Relaxed crystal structures

VRu15 (P-6m2), no spin, relaxed in r2SCAN:
{"group": "P-6m2", "cell": {"a": 5.402, "c": 8.526}, "sites": [["V", "1a", 0, 0, 0], ["Ru", "3j", 0.5019, 0.4981, 0], ["Ru", "1b", 0, 0, 0.5], ["Ru", "3k", 0.5018, 0.4982, 0.5], ["Ru", "2i", "2/3", "1/3", 0.249], ["Ru", "6n", 0.1661, 0.8339, 0.2499]]}

HfRu15 (P-6m2), no spin, relaxed in r2SCAN:
{"group": "P-6m2", "cell": {"a": 5.447, "c": 8.643}, "sites": [["Hf", "1a", 0, 0, 0], ["Ru", "3j", 0.5016, 0.4984, 0], ["Ru", "1b", 0, 0, 0.5], ["Ru", "3k", 0.5046, 0.4954, 0.5], ["Ru", "2i", "2/3", "1/3", 0.2471], ["Ru", "6n", 0.17, 0.83, 0.2582]]}
